Relaxed surfaces of Hf3ZrO8 (P1)

Miller indices refer to the conventional cell with roughly a = 5.1 Å, b = 5.1 Å, c = 5.3 Å, alpha = 90.1°, beta = 90.0°, gamma = 90.2°. A slab's termination, or an adsorbate's site, needn't be the most stable one. Unless it was free, the lattice is the bulk crystal's, which may come from another functional.

A (001) slab (6 Hf, 16 O and 2 Zr atoms), relaxed in RPBE with the first 10 atoms held:
24
Lattice="5.1094 0 0 -0.0135 5.1468 0 0 0 25.4233" pbc="T T F"
O 1.032 0.75 10.649
Hf -0.001 2.556 11.196
Zr 2.697 5.128 11.539
O 1.682 3.304 12.111
O 4.084 1.271 12.565
O 4.089 3.838 12.859
O 1.684 0.741 13.333
Hf 2.711 2.548 13.874
Hf -0.007 5.117 14.226
O 1.041 3.319 14.794
O 3.86 3.88 7.636
O 1.377 1.108 7.84
Hf 2.66 2.57 8.554
Hf 0.022 5.063 8.767
O 1.109 3.456 9.423
O 3.802 1.304 9.672
O 3.779 3.853 10.275
O 3.791 1.283 15.13
O 3.786 3.861 15.728
O 1.096 0.86 16.012
Hf 0.013 2.473 16.641
Zr 2.631 5.112 16.884
O 1.34 3.651 17.603
O 3.844 1.288 17.779

A (001) slab (6 Hf, 16 O and 2 Zr atoms), relaxed in RPBE with the first 16 atoms held:
24
Lattice="5.1094 0 0 -0.0135 5.1468 0 0 0 25.4233" pbc="T T F"
O 3.86 3.88 6.386
O 1.377 1.108 6.59
Hf 2.66 2.57 7.304
Hf 0.022 5.063 7.517
O 1.109 3.456 8.173
O 3.802 1.304 8.422
O 3.779 3.853 9.025
O 1.032 0.75 9.399
Hf -0.001 2.556 9.946
Zr 2.697 5.128 10.289
O 1.682 3.304 10.861
O 4.084 1.271 11.315
O 4.089 3.838 11.609
O 1.684 0.741 12.083
Hf 2.711 2.548 12.624
Hf -0.007 5.117 12.976
O 1.127 3.421 13.573
O 3.826 1.322 13.882
O 3.846 3.906 14.496
O 1.139 0.926 14.757
Hf 0.049 2.513 15.41
Zr 2.673 0.006 15.63
O 1.375 3.7 16.367
O 3.874 1.329 16.532

A (001) slab with H added as an adsorbate (1 H, 6 Hf, 16 O and 2 Zr atoms, net moment 1 μB), relaxed in RPBE with the first 16 atoms held:
25
Lattice="5.1094 0 0 -0.0135 5.1468 0 0 0 25.4233" pbc="T T F"
O 3.86 3.88 6.386
O 1.377 1.108 6.59
Hf 2.66 2.57 7.304
Hf 0.022 5.063 7.517
O 1.109 3.456 8.173
O 3.802 1.304 8.422
O 3.779 3.853 9.025
O 1.032 0.75 9.399
Hf -0.001 2.556 9.946
Zr 2.697 5.128 10.289
O 1.682 3.304 10.861
O 4.084 1.271 11.315
O 4.089 3.838 11.609
O 1.684 0.741 12.083
Hf 2.711 2.548 12.624
Hf -0.007 5.117 12.976
O 1.068 3.335 13.579
O 3.748 1.264 13.912
O 3.743 3.834 14.271
O 0.929 0.723 14.923
Hf 4.975 2.502 15.354
Zr 2.765 0.011 15.559
O 1.45 3.466 16.452
O 3.686 1.445 16.552
H 2.102 2.872 16.881

A (001) slab with H added as an adsorbate (1 H, 6 Hf, 16 O and 2 Zr atoms, net moment 1 μB), relaxed in RPBE with the first 16 atoms held:
25
Lattice="5.1094 0 0 -0.0135 5.1468 0 0 0 25.4233" pbc="T T F"
O 3.86 3.88 6.386
O 1.377 1.108 6.59
Hf 2.66 2.57 7.304
Hf 0.022 5.063 7.517
O 1.109 3.456 8.173
O 3.802 1.304 8.422
O 3.779 3.853 9.025
O 1.032 0.75 9.399
Hf -0.001 2.556 9.946
Zr 2.697 5.128 10.289
O 1.682 3.304 10.861
O 4.084 1.271 11.315
O 4.089 3.838 11.609
O 1.684 0.741 12.083
Hf 2.711 2.548 12.624
Hf -0.007 5.117 12.976
O 1.101 3.37 13.638
O 3.775 1.268 13.886
O 3.743 3.802 14.26
O 0.95 0.713 14.894
Hf 5.062 2.493 15.323
Zr 2.553 4.803 15.588
O 1.383 3.43 16.408
O 3.661 1.193 16.636
H 3.167 1.827 17.191

A (001) slab with H added as an adsorbate (1 H, 6 Hf, 16 O and 2 Zr atoms, net moment 1 μB), relaxed in RPBE with the first 16 atoms held:
25
Lattice="5.1094 0 0 -0.0135 5.1468 0 0 0 25.4233" pbc="T T F"
O 3.844 1.288 6.394
O 1.34 3.651 6.57
Zr 2.631 5.112 7.29
Hf 0.013 2.473 7.532
O 1.096 0.86 8.161
O 3.786 3.861 8.445
O 3.791 1.283 9.043
O 1.041 3.319 9.379
Hf -0.007 5.117 9.947
Hf 2.711 2.548 10.299
O 1.684 0.741 10.84
O 4.089 3.838 11.315
O 4.084 1.271 11.609
O 1.682 3.304 12.062
Zr 2.697 5.128 12.634
Hf -0.001 2.556 12.977
O 1.068 0.79 13.614
O 3.787 3.863 13.908
O 3.732 1.269 14.279
O 0.99 3.308 14.893
Hf 5.074 5.101 15.327
Hf 2.591 2.277 15.615
O 1.421 0.878 16.394
O 3.654 3.786 16.658
H 3.151 4.446 17.174

A (1-11) slab (24 Hf, 64 O and 8 Zr atoms), relaxed in r2SCAN with the first 40 atoms held:
96
Lattice="7.2838 0 0 -0.3109 12.4609 0 0 0 26.8384" pbc="T T F"
O 5.481 1.112 11.31
O 6.968 4.936 11.265
O 1.684 7.342 11.31
O 3.17 11.166 11.265
O 3.459 3.991 11.661
O 6.945 10.221 11.661
Hf 1.643 5.244 12.073
Hf 5.129 11.474 12.073
Hf 5.165 5.171 12.177
Hf 1.368 11.402 12.177
Hf 3.787 1.995 12.267
Hf -0.01 8.225 12.267
O 1.995 1.047 12.367
Zr 0.026 1.924 12.359
O 5.481 7.278 12.367
Zr 3.513 8.154 12.359
O 5.617 3.095 12.908
O 1.819 9.325 12.908
O 3.321 6.122 13.026
O 6.807 12.352 13.026
O 1.102 3.615 13.163
O 4.588 9.845 13.163
O 4.38 0.288 13.419
O 0.582 6.518 13.419
O 3.478 2.821 14.224
O 6.964 9.051 14.224
O 5.478 5.227 14.269
O 1.681 11.457 14.269
O -0.031 1.876 14.62
O 3.456 8.106 14.62
Hf 5.437 3.128 15.033
Hf 1.64 9.359 15.033
Hf 1.675 3.056 15.137
Hf 5.162 9.286 15.137
Hf 3.784 6.11 15.226
Hf -0.014 12.34 15.226
O 1.992 5.163 15.326
Zr 0.023 6.039 15.318
O 5.478 11.393 15.326
Zr 3.509 12.27 15.318
O 0.516 11.621 7.958
O 6.82 1.381 8.37
O 1.76 3.221 8.363
O 3.209 7.121 8.384
O 5.188 9.458 8.367
O 3.265 12.331 8.525
O 7.037 6.095 8.557
Hf 1.401 0.906 8.889
O 5.308 3.366 9.041
O 1.73 9.406 9.14
Hf 5.067 7.416 9.174
Hf 5.112 1.048 9.288
Hf 0.027 4.067 9.288
Hf 1.39 7.24 9.268
Zr -0.213 10.397 9.271
Hf 3.568 10.391 9.275
Zr 3.387 3.926 9.495
O 5.331 11.507 9.938
O 1.804 5.217 9.978
O 3.33 1.945 10.1
O 6.877 8.207 10.058
O 4.568 5.756 10.249
O 0.695 12.117 10.374
O 0.543 2.507 10.524
O 4.086 8.683 10.512
O 2.181 1.04 15.845
O 5.572 7.2 15.898
O 3.337 10.239 15.989
O 5.006 1.47 16.142
O 7.018 4.061 16.056
O 1.214 7.715 16.11
O 4.255 4.244 16.349
O 0.588 10.612 16.368
O 0.057 0.6 17.158
O 5.526 9.377 17.173
O 3.456 6.631 17.292
O 1.698 3.099 17.356
O 0.011 6.151 17.501
O 3.398 12.25 17.59
Hf 2.08 1.001 17.946
Hf 5.541 0.966 18.072
Hf 1.625 7.342 18.073
Hf 5.454 7.296 18.088
Hf 3.943 10.176 18.142
Hf 0.134 4.208 18.15
Zr 3.599 4.263 18.242
O 2.033 9.367 18.267
Zr 0.102 10.38 18.301
O 3.726 2.217 18.68
O 6.525 2.568 18.808
O 5.303 5.232 18.79
O 5.49 11.455 18.842
O -0.121 8.287 18.871
O 1.848 5.193 18.96
O 1.135 11.937 19.067
O 4.296 8.47 19.185

A (11-1) slab (24 Hf, 64 O and 8 Zr atoms), relaxed in r2SCAN with the first 40 atoms held:
96
Lattice="7.2819 0 0 -0.2745 12.4842 0 0 0 26.8194" pbc="T T F"
O 5.438 1.236 11.523
Hf 3.485 2.117 11.518
O 1.66 7.478 11.523
Hf 6.988 8.36 11.518
Zr -0.046 2.186 11.621
Zr 3.458 8.429 11.621
Hf 1.35 5.373 11.712
Hf 4.854 11.615 11.712
Hf 5.113 5.447 11.812
Hf 1.335 11.689 11.812
O 6.932 4.201 12.245
O 3.154 10.443 12.245
O 1.67 1.313 12.574
O 3.16 5.172 12.617
O 5.173 7.555 12.574
O 6.664 11.414 12.617
O 4.041 2.599 13.41
O 0.263 8.841 13.41
O 0.79 5.918 13.706
O 4.294 12.161 13.706
O 6.779 2.212 13.834
O 3.001 8.454 13.834
O 5.307 5.425 13.941
O 1.529 11.667 13.941
O 1.645 3.359 14.477
Hf 6.973 4.241 14.473
O 5.148 9.601 14.477
Hf 3.195 10.483 14.473
Zr 3.443 4.31 14.576
Zr 6.947 10.552 14.576
Hf 1.335 1.254 14.667
Hf 4.839 7.496 14.667
Hf 5.098 1.328 14.767
Hf 1.32 7.571 14.767
O 6.917 0.082 15.2
O 3.139 6.325 15.2
O 5.158 3.436 15.529
O 1.38 9.678 15.529
O 3.145 1.053 15.571
O 6.649 7.295 15.571
O 4.012 10.802 7.638
O 1.135 1.758 7.817
O 1.565 7.529 7.903
O 5.526 1.304 8.034
O 6.209 4.875 8.024
O 6.856 10.613 7.978
O 4.959 7.545 8.054
O 3.422 4.54 8.165
Hf 0.086 0.195 8.553
Hf 3.278 6.557 8.61
O 1.723 11.672 8.582
Zr 3.917 0.01 8.681
Zr 7.095 6.518 8.674
Hf 5.226 3.273 8.789
Hf 1.309 9.65 8.783
Hf 5.141 9.609 8.762
Hf 1.764 3.307 8.906
O 3.404 2.115 9.266
O 6.968 8.471 9.342
O 1.402 5.419 9.484
O 3.157 8.995 9.554
O 7.034 2.959 9.696
O 5.228 11.693 9.67
O 0.552 0.45 10.464
O 3.938 6.557 10.479
O 4.69 3.769 10.724
O 6.704 6.382 10.801
O 0.902 10.02 10.754
O 3.304 0.093 10.867
O 1.88 3.361 11.005
O 5.284 9.53 10.957
O 0.206 4.859 16.287
O 3.77 11.013 16.314
O 0.674 1.962 16.476
O 4.247 8.065 16.615
O 2.997 4.264 16.736
O 6.559 10.554 16.781
O 5.316 1.374 16.902
O 1.494 7.55 16.873
Hf 3.054 6.238 17.321
Hf 7.026 0.245 17.538
Zr 3.534 0.236 17.585
Hf 4.779 3.383 17.553
Zr 6.987 6.351 17.584
Hf 1.068 9.572 17.57
Hf 4.754 9.733 17.654
O 1.388 11.754 17.681
O 4.937 5.675 17.824
Hf 1.075 3.183 17.979
O 3.246 2.205 18.329
O 6.706 8.45 18.283
O 6.502 3.756 18.453
O 1.461 5.537 18.478
O 2.894 9.506 18.453
O 4.917 11.811 18.455
O 0.465 1.477 18.882

A (111) slab (24 Hf, 64 O and 8 Zr atoms), relaxed in r2SCAN with the first 40 atoms held:
96
Lattice="7.2838 0 0 0.2974 12.496 0 0 0 26.8052" pbc="T T F"
O 7.279 2.241 11.543
Hf 1.954 3.106 11.511
O 3.785 8.489 11.543
Hf 5.745 9.354 11.511
Hf 5.476 3.181 11.613
Hf 1.983 9.429 11.613
Hf 0.304 0.122 11.699
Hf 4.095 6.37 11.699
Zr 3.827 0.187 11.796
Zr 0.334 6.435 11.796
O 5.789 5.181 12.229
O 2.296 11.429 12.229
O 3.77 2.314 12.565
O 2.303 6.161 12.629
O 0.277 8.562 12.565
O 6.093 12.409 12.629
O 1.413 3.617 13.403
O 5.203 9.865 13.403
O 0.897 0.668 13.685
O 4.687 6.916 13.685
O 5.928 3.209 13.813
O 2.435 9.457 13.813
O 3.635 0.168 13.935
O 7.426 6.416 13.935
O 3.789 4.368 14.495
Hf 5.748 5.232 14.462
O 0.296 10.616 14.495
Hf 2.255 11.48 14.462
Hf 1.986 5.308 14.564
Hf 5.777 11.556 14.564
Hf 4.098 2.249 14.651
Zr 0.337 2.313 14.747
Hf 0.605 8.497 14.651
Zr 4.128 8.561 14.747
O 5.792 1.06 15.181
O 2.299 7.308 15.181
O 0.28 4.44 15.517
O 4.071 10.688 15.517
O 2.306 2.04 15.58
O 6.097 8.288 15.58
O 1.465 11.802 7.654
O 4.348 2.752 7.79
O 3.907 8.503 7.877
O 7.222 2.28 8.021
O 6.47 5.847 8.022
O 5.878 11.623 7.961
O 0.469 8.495 8.066
O 2.006 5.546 8.161
O 3.434 0.196 8.594
Hf 5.372 1.175 8.553
Hf 2.188 7.549 8.613
Hf 1.519 1.02 8.711
Hf 5.631 7.52 8.678
Zr 0.323 10.6 8.733
Hf 0.221 4.27 8.764
Hf 4.142 10.654 8.768
Zr 3.713 4.292 8.873
O 2.053 3.083 9.236
O 5.749 9.466 9.329
O 4.043 6.436 9.487
O 2.322 9.959 9.554
O 7.209 0.221 9.663
O 5.72 3.93 9.704
O 4.896 1.462 10.46
O 1.534 7.568 10.49
O 0.781 4.758 10.695
O 4.573 11.021 10.734
O 2.115 1.085 10.843
O 6.026 7.385 10.771
O 7.464 10.525 10.944
O 3.574 4.346 10.994
O 5.268 5.859 16.28
O 1.702 12.038 16.296
O 4.779 2.933 16.467
O 1.222 9.065 16.591
O 2.426 5.27 16.722
O 6.156 11.565 16.762
O 0.123 2.355 16.882
O 3.952 8.55 16.851
Hf 2.381 7.235 17.312
Hf 1.895 1.226 17.546
Hf 5.689 1.221 17.519
Hf 0.669 4.361 17.538
Hf 5.736 7.379 17.543
Hf 4.378 10.58 17.554
O 3.754 0.264 17.69
Zr 0.693 10.729 17.659
O 0.479 6.698 17.809
Zr 4.394 4.165 17.99
O 2.18 3.165 18.309
O 6.01 9.444 18.261
O 0.243 0.32 18.431
O 2.555 10.496 18.446
O 6.252 4.711 18.472
O 4.001 6.568 18.455
O 4.984 2.446 18.881

A (-111) slab (24 Hf, 64 O and 8 Zr atoms), relaxed in r2SCAN with the first 40 atoms held:
96
Lattice="7.2819 0 0 0.334 12.4749 0 0 0 26.8283" pbc="T T F"
O 1.964 3.821 11.236
O 5.772 10.059 11.236
O 7.251 6.206 11.32
O 3.777 12.444 11.32
O 5.478 2.85 11.645
O 2.004 9.087 11.645
Hf 7.293 4.107 12.07
Hf 3.819 10.345 12.07
Zr 3.762 4.032 12.169
Zr 0.288 10.27 12.169
Hf 5.143 0.848 12.26
Hf 1.669 7.086 12.26
Hf 1.624 0.777 12.362
O 3.479 6.164 12.358
Hf 5.432 7.014 12.362
O 7.287 12.402 12.358
O 3.305 1.944 12.9
O 7.113 8.181 12.9
O 5.626 4.99 13.022
O 2.153 11.227 13.022
O 0.567 2.469 13.132
O 4.375 8.707 13.132
O 1.109 5.371 13.414
O 4.917 11.609 13.414
O 5.453 1.701 14.193
O 1.979 7.938 14.193
O 3.458 4.086 14.277
O 7.266 10.323 14.277
O 1.685 0.73 14.602
O 5.492 6.967 14.602
Hf 3.499 1.987 15.027
Hf 7.307 8.224 15.027
Zr 7.251 1.912 15.126
Zr 3.777 8.149 15.126
Hf 5.158 4.966 15.217
Hf 1.684 11.203 15.217
O 6.968 4.044 15.315
Hf 1.639 4.894 15.319
O 3.494 10.281 15.315
Hf 5.447 11.131 15.319
O 1.185 10.506 7.958
O 2.099 0.299 8.352
O 7.147 2.076 8.367
O 5.719 6.033 8.362
O 3.712 8.333 8.384
O 5.689 11.192 8.517
O 1.925 4.977 8.559
Hf 0.576 12.214 8.864
O 3.643 2.255 9.028
Zr 0.256 6.111 9.246
Hf 3.852 6.278 9.179
O 7.233 8.317 9.151
Hf 1.613 2.902 9.275
Hf 5.366 9.25 9.275
Hf 1.885 9.264 9.297
Zr 4.141 12.392 9.267
Hf 5.547 2.779 9.517
O 3.605 10.367 9.941
O 7.124 4.07 9.967
O 5.598 0.808 10.105
O 2.068 7.089 10.07
O 4.395 4.621 10.23
O 0.99 10.992 10.367
O 1.136 1.381 10.534
O 4.877 7.549 10.514
O 7.073 12.356 15.838
O 3.361 6.045 15.896
O 5.625 9.109 15.991
O 3.953 0.318 16.118
O 1.939 2.932 16.062
O 0.47 6.58 16.094
O 4.724 3.078 16.33
O 1.121 9.471 16.358
O 1.926 11.959 17.129
O 3.433 8.233 17.177
O 5.494 5.469 17.259
O 7.243 1.957 17.356
O 1.641 5.018 17.509
O 5.564 11.109 17.59
Hf 7.196 12.324 17.941
Hf 3.504 6.134 18.073
Zr 7.301 6.22 18.09
Hf 5.025 9.037 18.124
Zr 3.72 12.295 18.073
Hf 1.524 3.07 18.153
Hf 5.367 3.099 18.213
O 6.959 8.268 18.258
Hf 1.591 9.225 18.279
O 5.221 1.09 18.673
O 2.4 1.423 18.823
O 3.658 4.069 18.755
O 3.455 10.284 18.823
O 1.82 7.165 18.871
O 7.083 4.023 18.961
O 0.577 10.803 19.036
O 4.741 7.283 19.133

A (-112) slab (15 Hf, 40 O and 5 Zr atoms), relaxed in r2SCAN with the first 24 atoms held:
60
Lattice="7.1396 0 0 -0.0464 8.8845 0 0 0 26.495" pbc="T T F"
Hf 3.556 2.877 11.404
O 7.05 4.874 11.579
O 3.772 0.663 11.735
Hf 0.112 2.775 11.749
O 2.987 4.809 12.147
O 1.167 6.962 12.213
O 7.043 0.774 12.452
O 5.258 2.937 12.508
O 5.253 6.441 12.486
Zr 1.858 8.851 12.535
O 1.975 2.226 12.643
Hf 5.311 8.558 12.735
Hf 7.106 5.762 13.522
O 3.46 7.76 13.696
O 0.182 3.548 13.852
Hf 3.662 5.66 13.867
O 4.764 0.963 14.331
O 6.537 7.694 14.265
O 1.71 0.442 14.603
O 3.454 3.66 14.569
O 1.669 5.822 14.626
Zr 5.455 2.852 14.653
O 5.525 5.111 14.76
Hf 1.768 2.559 14.853
O 3.268 3.138 7.411
O 6.789 3.216 7.674
O 1.234 0.689 7.898
Zr 1.473 2.64 8.314
Hf 4.953 2.663 8.321
O 5.227 0.551 8.389
Hf 0.009 8.791 9.256
O 0.07 6.53 9.484
O 3.369 1.865 9.616
Hf 3.752 8.751 9.766
O 4.887 3.982 9.939
O 3.527 6.598 9.866
O 7.098 1.805 9.972
O 1.744 3.796 10.135
O 1.747 8.551 10.348
Zr 5.504 5.897 10.502
Hf 1.744 5.807 10.635
O 5.526 8.128 10.604
Hf 3.535 8.658 15.774
O 3.717 6.458 15.919
O 7.018 1.772 15.952
Hf -0.006 8.519 16.007
O 3.031 1.672 16.375
O 1.494 3.839 16.462
O 5.172 3.477 16.571
O 6.999 6.483 16.654
Zr 1.856 5.832 16.755
O 1.846 8.007 16.834
O 5.264 8.566 16.752
Hf 5.269 5.427 17.003
Hf 3.028 2.884 17.991
O 3.352 4.974 17.991
Hf 6.531 2.755 18.05
O 6.407 4.644 18.451
O 1.278 2.355 18.741
O 4.755 2.249 18.813

A (001) slab (6 Hf, 16 O and 2 Zr atoms), relaxed in r2SCAN with the first 8 atoms held:
24
Lattice="5.041 0 0 -0.0132 5.069 0 0 0 25.3199" pbc="T T F"
Hf 5.032 2.536 11.172
Zr 2.684 0.001 11.506
O 1.689 3.226 12.052
O 4.061 1.265 12.564
O 4.058 3.793 12.756
O 1.693 0.707 13.285
Hf 2.685 2.53 13.801
Hf 5.025 5.062 14.14
O 3.816 3.851 7.662
O 1.371 1.131 7.88
Hf 2.635 2.572 8.599
Hf 0.023 5.022 8.781
O 1.093 3.45 9.446
O 3.751 1.299 9.719
O 3.72 3.81 10.232
O 1.051 0.811 10.61
O 1.069 3.341 14.712
O 3.722 1.276 15.069
O 3.744 3.818 15.569
O 1.074 0.89 15.878
Hf 0.018 2.473 16.517
Zr 2.627 0.013 16.729
O 1.339 3.634 17.452
O 3.809 1.313 17.65

A (103) slab (21 Hf, 56 O and 7 Zr atoms), relaxed in r2SCAN with the first 32 atoms held:
84
Lattice="5.069 0 0 0.0311 16.0118 0 0 0 27.0741" pbc="T T F"
O 3.222 1.16 11.3
O 0.733 12.625 11.395
Hf 2.536 5.557 11.624
O 1.283 9.841 11.596
Hf 2.554 13.727 11.566
O 3.809 9.9 11.783
O 3.262 7.437 11.905
O 0.703 1.567 12.464
O 1.286 15.104 12.561
Hf 5.062 3.452 12.714
O 3.813 15.164 12.744
Zr 5.081 11.3 12.763
O 0.72 7.863 13.05
O 3.24 12.41 12.955
Hf 2.541 8.966 13.221
Hf 2.523 0.795 13.279
O 1.27 5.079 13.251
O 3.796 5.138 13.437
O 3.248 2.675 13.56
O 0.721 12.817 14.119
O 1.273 10.343 14.215
Zr 5.068 6.538 14.418
O 3.8 10.402 14.398
Hf 5.08 14.702 14.369
O 3.226 7.649 14.61
O 0.706 3.102 14.704
O 1.257 0.318 14.906
Hf 2.528 4.204 14.875
Hf 2.541 12.045 14.934
O 3.782 0.377 15.092
O 3.266 13.925 15.215
O 0.708 8.056 15.774
O 1.299 0.149 7.207
O 3.863 13.812 7.814
O 0.925 6.04 7.926
Hf 0.301 1.662 7.992
O 1.466 3.245 8.304
Hf 2.634 15.205 8.411
O 4.044 3.312 8.515
O 3.62 0.879 8.667
O 1.022 11.517 8.779
Hf 2.082 7.267 8.918
Zr 0.127 4.771 9.249
O 0.914 8.828 9.286
Hf 4.929 12.989 9.327
O 3.438 8.848 9.392
O 3.452 5.982 9.642
O 1.018 1.206 9.772
O 1.28 14.507 9.782
Hf 2.689 2.592 9.872
Hf 2.242 10.415 9.911
O 3.322 12.137 10.226
O 3.796 14.682 10.258
O 1 6.546 10.544
O 1.315 3.925 10.848
Hf 4.892 8.358 10.959
Zr 5.035 0.051 11.142
O 3.838 3.955 11.088
O 1.219 5.56 15.817
Hf 5.059 9.916 15.969
Zr 0.081 1.679 16.14
O 3.724 5.632 16.067
O 3.414 3.047 16.289
O 0.822 14.362 16.401
O 1.23 11.504 16.462
Hf 2.319 7.119 16.696
Hf 2.681 15.475 16.662
O 3.746 11.536 16.878
O 3.433 8.928 17.051
O 1.41 0.882 17.459
O 0.91 3.401 17.488
Zr 5.022 13.06 17.601
O 3.875 0.944 17.656
Hf 4.799 5.076 17.71
Hf 2.654 2.513 18.037
O 0.813 9.499 17.973
O 3.441 14.169 17.989
O 0.824 6.704 18.205
Hf 2.28 10.812 18.273
O 3.383 6.677 18.413
Zr 4.428 8.312 18.753
O 3.664 3.954 18.916
O 1.137 12.243 18.989
O 3.351 9.761 19.598

A (10-2) slab (15 Hf, 40 O and 5 Zr atoms), relaxed in r2SCAN with the first 20 atoms held:
60
Lattice="5.069 0 0 -0.0345 11.3687 0 0 0 25.8834" pbc="T T F"
Zr 0.011 1.162 11.092
O 0.697 10.626 11.066
O 0.706 5.578 11.388
Hf 2.527 6.7 11.391
Hf -0.017 8.937 12.176
O 3.239 10.086 12.161
Hf 2.539 3.096 12.477
O 3.225 5.01 12.483
O 3.807 1.408 12.783
O 1.281 1.313 12.954
O 3.785 7.437 12.954
O 1.258 7.345 13.123
O 0.718 3.727 13.397
Zr -0.002 5.632 13.423
O 0.693 10.048 13.719
Hf 2.514 11.17 13.722
Hf 0.005 2.038 14.506
O 3.26 3.187 14.492
Hf 2.526 7.565 14.808
O 3.212 9.48 14.814
O 3.414 1.199 7.38
O 3.687 7.003 7.353
Hf 2.671 5.466 8.022
O 3.889 3.875 8.164
Hf 4.561 11.234 8.168
O 1.405 3.765 8.337
O 3.444 9.601 8.326
O 0.894 9.596 8.437
O 0.924 6.215 8.721
Zr 4.815 7.939 8.736
Hf 2.63 2.272 8.883
O 0.897 1.037 9.055
Hf 0.092 4.376 9.77
O 3.448 5.749 9.829
O 3.502 0.348 9.873
Hf 2.344 9.842 10.039
O 3.73 8.272 10.469
O 3.818 2.895 10.574
O 1.222 8.177 10.661
O 1.29 2.841 10.794
O 3.814 5.917 15.115
O 3.769 0.567 15.249
O 1.29 5.851 15.336
O 1.218 0.482 15.439
Zr 4.866 10.246 15.865
O 0.979 8.376 16.015
O 0.903 3.014 16.054
Hf 2.621 4.353 16.125
O 3.456 7.748 16.823
Hf 0.087 6.461 17.01
Hf 2.301 0.784 17.144
O 3.443 2.516 17.167
O 3.427 10.537 17.488
O 3.921 4.982 17.56
O 0.92 10.494 17.569
O 1.342 4.858 17.742
Hf 2.055 8.87 17.722
Zr 0.132 3.259 17.905
O 1.17 1.708 18.523
O 0.883 7.533 18.512

A (102) slab (15 Hf, 40 O and 5 Zr atoms), relaxed in r2SCAN with the first 20 atoms held:
60
Lattice="5.069 0 0 0.018 11.3712 0 0 0 25.8953" pbc="T T F"
O 3.257 1.783 11.09
Hf 2.55 11.254 11.086
Zr 5.076 5.73 11.377
O 3.235 6.857 11.405
O 0.715 2.372 12.16
Hf 2.536 3.487 12.169
O 0.716 7.429 12.498
Hf 5.075 9.33 12.47
O 1.283 11.018 12.764
O 3.809 11.103 12.941
O 1.268 4.994 12.953
O 3.795 5.08 13.125
Hf 2.536 6.783 13.416
O 3.262 8.684 13.421
Zr 5.063 1.26 13.707
O 3.222 2.386 13.735
O 0.72 9.273 14.49
Hf 2.541 10.388 14.499
O 0.703 2.958 14.828
Hf 5.062 4.86 14.8
O 1.197 5.41 7.372
O 0.898 11.244 7.368
Hf 0.162 6.941 8.018
O 1.379 8.534 8.144
Hf 2.06 1.202 8.174
O 0.943 2.831 8.332
O 3.955 8.636 8.328
O 3.46 2.828 8.432
Hf 2.313 4.469 8.748
O 3.494 6.176 8.746
Zr 0.11 10.148 8.861
O 3.415 0.024 9.069
O 0.938 6.701 9.829
Hf 2.642 8.047 9.772
O 0.974 0.718 9.882
Hf 4.9 2.574 10.043
O 1.223 4.158 10.451
O 3.769 4.234 10.65
O 1.306 9.534 10.565
O 3.831 9.584 10.79
O 1.291 6.513 15.092
O 1.227 0.501 15.235
O 3.817 6.57 15.31
O 3.733 0.577 15.437
Hf 2.359 2.177 15.851
O 3.482 4.05 16.003
Zr 0.093 8.069 16.116
O 3.432 9.424 16.054
O 0.873 4.74 16.824
Hf 2.618 5.969 16.99
Hf 4.83 0.28 17.14
O 0.935 9.939 17.174
O 0.932 1.9 17.46
O 3.482 1.932 17.558
O 1.403 7.47 17.557
O 3.878 7.566 17.729
Zr 4.596 3.565 17.759
Hf 2.678 9.179 17.87
O 3.373 4.893 18.509
O 3.712 10.713 18.51

A (001) slab (6 Hf, 16 O and 2 Zr atoms), relaxed in r2SCAN with the first 9 atoms held:
24
Lattice="5.041 0 0 -0.0132 5.069 0 0 0 25.3167" pbc="T T F"
O 1.695 0.715 10.665
Hf 2.687 2.539 11.181
Hf 5.039 0.001 11.52
O 1.002 3.259 12.063
O 3.675 1.274 12.56
O 3.674 3.8 12.756
O 0.981 0.717 13.284
Hf 5.032 2.536 13.808
Zr 2.684 0.001 14.142
O 3.919 3.8 7.658
O 1.308 1.082 7.901
Hf 0.053 2.544 8.622
Zr 2.663 4.991 8.78
O 1.631 3.373 9.442
O 4.021 1.262 9.76
O 4.045 3.775 10.238
O 1.62 3.325 14.715
O 4.005 1.277 15.086
O 3.983 3.818 15.592
O 1.588 0.905 15.896
Hf 2.65 2.482 16.544
Hf 0.049 0.025 16.73
O 1.313 3.657 17.446
O 3.902 1.306 17.659

A (10-1) slab (9 Hf, 24 O and 3 Zr atoms), relaxed in r2SCAN+rVV10 with the first 12 atoms held:
36
Lattice="5.054 0 0 -0.0198 7.2629 0 0 0 24.4709" pbc="T T F"
O 0.706 0.568 11.142
O 3.794 3.417 11.129
O 1.275 3.289 11.244
Hf 2.531 5.121 11.375
Hf 2.539 1.615 11.504
O 3.198 6.932 12.007
O 0.698 5.425 12.433
Hf 0.003 3.476 12.954
Zr -0.003 7.222 13.081
O 3.793 1.809 13.227
O 1.273 1.686 13.342
O 3.233 4.554 13.307
O 3.752 7.186 7.5
O 0.885 4.323 7.554
O 1.314 7.091 7.692
Hf 2.575 1.505 7.929
O 3.369 3.419 8.042
Hf 2.469 5.428 7.981
O 0.786 1.911 8.831
Zr 0.033 3.745 9.31
Hf 0.011 7.221 9.257
O 3.795 5.547 9.605
O 3.32 1.126 9.689
O 1.293 5.493 9.716
O 0.756 3.986 14.768
O 3.796 6.88 14.754
O 1.266 6.811 14.865
Hf 2.561 1.342 15.142
Hf 2.527 5.126 15.193
O 3.278 3.186 15.595
O 0.887 1.667 16.383
Hf 4.977 6.933 16.475
Zr 0.011 3.567 16.551
O 3.814 5.276 16.765
O 3.467 0.837 16.908
O 1.2 5.159 16.968
